Relaxed structures: Fm-3m Ag(111) on Pnma MgB4(100)

9 cells of Ag(111) on 2 of MgB4(100), with [1-10] along [011]; the film is strained by +1.1% and −1.4% in the plane and +0.3% along its normal. The learned potential PET-MAD placed the film on the substrate, for up to three pairs of terminations. DFT then relaxed up to 6 Å on each side of the interface, with the rest of the substrate held and the rest of the film rigid, and the same atoms of each slab alone.

The interface (Ag45B128Mg32), relaxed in r2SCAN+rVV10:
205
Lattice="4.3772 7.3931 0 -4.3772 7.3931 0 0 0 46.08" pbc="T T F"
B 1.09 2.844 7.121
Mg -3.28 6.394 7.119
Mg 1.097 6.394 7.119
B 1.09 10.237 7.121
B -2.474 4.247 7.151
B 0.278 4.248 7.151
B 1.903 4.247 7.151
B 0.278 11.641 7.151
B -1.099 5.044 7.584
B -3.282 8.635 7.61
B 1.095 8.635 7.61
B -1.099 12.437 7.584
Mg -1.097 2.72 8.337
Mg -1.097 10.113 8.337
B -0.261 0.55 8.371
B -1.927 7.943 8.369
B -0.261 7.943 8.371
B 2.451 7.943 8.369
B -1.095 6.383 8.659
B 3.282 6.383 8.659
Mg 1.096 4.648 9.42
B -3.284 8.476 9.436
B 1.093 8.476 9.436
Mg 1.096 12.041 9.42
B -2.444 6.907 9.742
B 0.253 6.909 9.744
B 1.933 6.907 9.742
B 0.253 14.302 9.744
B 1.094 2.531 10.303
B 1.094 9.924 10.303
B -1.096 6.222 10.517
B 3.281 6.222 10.517
B -0.261 3.225 11.028
B -1.928 10.619 11.028
B -0.261 10.618 11.028
B 2.449 10.619 11.028
B -1.094 4.789 11.486
Mg -1.094 8.419 11.529
Mg 3.283 8.419 11.529
B -1.094 12.182 11.486
Mg -3.283 6.367 12.016
Mg 1.094 6.367 12.016
B 1.094 2.604 12.058
B 1.094 9.998 12.058
B -2.443 4.16 12.502
B 0.254 4.16 12.502
B 1.934 4.16 12.502
B 0.254 11.553 12.502
B -3.283 8.52 12.979
B 1.094 8.52 12.979
B -1.094 4.823 13.299
B -1.094 12.216 13.299
B -0.254 0.464 13.776
B -1.934 7.857 13.776
B -0.254 7.857 13.776
B 2.443 7.857 13.776
B -1.094 6.301 14.22
B 3.283 6.301 14.22
Mg -1.094 2.671 14.262
Mg -1.094 10.064 14.262
Mg 1.094 4.722 14.749
Mg 1.094 12.116 14.749
B -3.283 8.485 14.792
B 1.094 8.485 14.792
B -2.443 6.93 15.236
B 0.254 6.929 15.236
B 1.934 6.929 15.236
B 0.254 14.323 15.236
B 1.094 2.57 15.712
B 1.094 9.963 15.712
B -1.094 6.267 16.033
B 3.283 6.267 16.033
B -0.254 3.233 16.509
B -1.934 10.626 16.509
B -0.254 10.626 16.509
B 2.443 10.626 16.509
B -1.094 4.789 16.954
Mg -1.094 8.419 16.996
Mg 3.283 8.419 16.996
B -1.094 12.182 16.954
B 1.094 2.604 17.526
Mg -3.283 6.367 17.483
Mg 1.094 6.367 17.483
B 1.094 9.998 17.526
B -2.443 4.16 17.97
B 0.254 4.16 17.97
B 1.934 4.16 17.97
B 0.254 11.553 17.97
B -3.283 8.52 18.446
B 1.094 8.52 18.446
B -1.094 4.823 18.767
B -1.094 12.216 18.767
B -0.254 0.464 19.243
B -1.934 7.857 19.243
B -0.254 7.857 19.243
B 2.443 7.857 19.243
Mg -1.094 2.671 19.73
B -1.094 6.301 19.687
B 3.283 6.301 19.687
Mg -1.094 10.064 19.73
Mg 1.094 4.722 20.217
Mg 1.094 12.116 20.217
B -3.283 8.485 20.259
B 1.094 8.485 20.259
B -2.443 6.93 20.703
B 0.254 6.929 20.703
B 1.934 6.929 20.703
B 0.254 14.323 20.703
B 1.094 2.57 21.18
B 1.094 9.963 21.18
B -1.094 6.267 21.501
B 3.283 6.267 21.501
B -0.254 3.233 21.977
B -1.934 10.626 21.977
B -0.254 10.626 21.977
B 2.443 10.626 21.977
B -1.094 4.789 22.421
B -1.094 12.182 22.421
Mg -1.094 8.419 22.463
Mg 3.283 8.419 22.463
B 1.092 2.624 23.003
B 1.088 10.039 23.014
Mg 1.097 6.344 23.107
Mg -3.291 6.352 23.169
B -2.448 4.193 23.415
B 0.257 4.163 23.43
B 1.929 4.163 23.427
B 0.254 11.592 23.414
B -3.299 8.593 23.97
B 1.074 8.597 23.972
B -1.085 4.848 24.19
B -1.113 12.253 24.175
B -0.276 0.508 24.733
B -1.957 7.892 24.746
B -0.269 7.891 24.749
B 2.416 7.899 24.739
B -1.091 6.309 25.046
B 3.24 6.32 25.024
Mg -0.857 10.198 25.107
Mg -1.392 2.809 25.175
B -3.321 8.395 25.812
B 1.079 8.453 25.832
B -2.473 6.798 26.046
B 0.237 14.198 26.034
B 0.236 6.869 26.108
B 1.904 6.87 26.094
Mg 1.02 4.703 26.242
B 3.246 6.147 26.839
B 1.03 2.339 26.879
B -1.111 6.146 26.883
B 1.072 9.817 26.96
Mg 1.046 12.392 27.201
Mg 3.346 8.329 27.448
Mg -1.192 8.369 27.405
B -1.995 10.538 27.356
B -0.282 3.141 27.517
B -0.347 10.538 27.468
B -1.228 11.98 27.473
B 2.44 10.536 27.614
B -1.046 4.614 27.68
Ag 0.578 9.303 29.512
Ag 0.557 4.443 29.553
Ag 2.019 6.854 29.621
Ag -2.46 9.342 29.649
Ag -0.941 6.849 29.652
Ag -3.879 6.891 29.7
Ag -0.899 11.771 29.729
Ag -0.942 2.003 29.833
Ag -2.392 4.438 29.761
Ag -0.925 5.199 32.034
Ag 1.958 5.192 31.986
Ag -2.4 7.679 32.011
Ag 0.515 7.682 31.956
Ag -0.946 10.118 32.004
Ag 0.531 2.772 32.051
Ag 3.412 7.682 32.053
Ag 1.926 10.148 32.059
Ag 0.505 12.598 32.05
Ag 0.505 1.094 34.368
Ag -0.954 3.558 34.368
Ag 1.965 3.558 34.368
Ag -2.413 6.022 34.368
Ag 0.505 6.022 34.368
Ag 3.424 6.022 34.368
Ag -0.954 8.487 34.368
Ag 1.965 8.487 34.368
Ag 0.505 10.951 34.368
Ag -0.953 1.903 36.723
Ag -2.412 4.367 36.723
Ag 0.506 4.367 36.723
Ag -3.871 6.832 36.723
Ag -0.953 6.832 36.723
Ag 1.965 6.831 36.723
Ag -2.412 9.296 36.723
Ag 0.506 9.296 36.723
Ag -0.953 11.76 36.723
Ag 0.505 2.719 39.089
Ag -0.954 5.184 39.089
Ag 1.964 5.184 39.089
Ag -2.413 7.648 39.089
Ag 0.505 7.648 39.089
Ag 3.423 7.648 39.089
Ag -0.954 10.113 39.089
Ag 1.964 10.113 39.089
Ag 0.505 12.577 39.089

The strained slab of Fm-3m Ag(111) alone (Ag45), relaxed in r2SCAN+rVV10:
45
Lattice="4.3772 7.3931 0 -4.3772 7.3931 0 0 0 23.04" pbc="T T F"
Ag -1.069 1.94 6.843
Ag -2.527 4.404 6.843
Ag 0.391 4.403 6.843
Ag -3.987 6.868 6.843
Ag -1.068 6.868 6.843
Ag 1.851 6.868 6.843
Ag -2.528 9.332 6.842
Ag 0.39 9.332 6.842
Ag -1.068 11.796 6.843
Ag 0.391 2.718 9.187
Ag -1.068 5.181 9.187
Ag 1.85 5.182 9.187
Ag -2.527 7.646 9.187
Ag 0.391 7.646 9.187
Ag 3.31 7.647 9.188
Ag -1.069 10.11 9.187
Ag 1.849 10.11 9.187
Ag 0.391 12.575 9.187
Ag 0.391 1.054 11.518
Ag -1.068 3.518 11.518
Ag 1.85 3.518 11.518
Ag -2.527 5.983 11.518
Ag 0.391 5.983 11.518
Ag 3.309 5.983 11.518
Ag -1.068 8.447 11.518
Ag 1.85 8.447 11.518
Ag 0.391 10.911 11.518
Ag -1.068 1.863 13.873
Ag -2.527 4.327 13.873
Ag 0.391 4.327 13.873
Ag -3.986 6.792 13.873
Ag -1.068 6.792 13.873
Ag 1.85 6.792 13.873
Ag -2.527 9.256 13.873
Ag 0.391 9.256 13.873
Ag -1.068 11.721 13.873
Ag 0.39 2.68 16.239
Ag -1.069 5.144 16.239
Ag 1.849 5.144 16.239
Ag -2.528 7.609 16.239
Ag 0.39 7.609 16.239
Ag 3.308 7.609 16.239
Ag -1.069 10.073 16.239
Ag 1.849 10.073 16.239
Ag 0.39 12.537 16.239
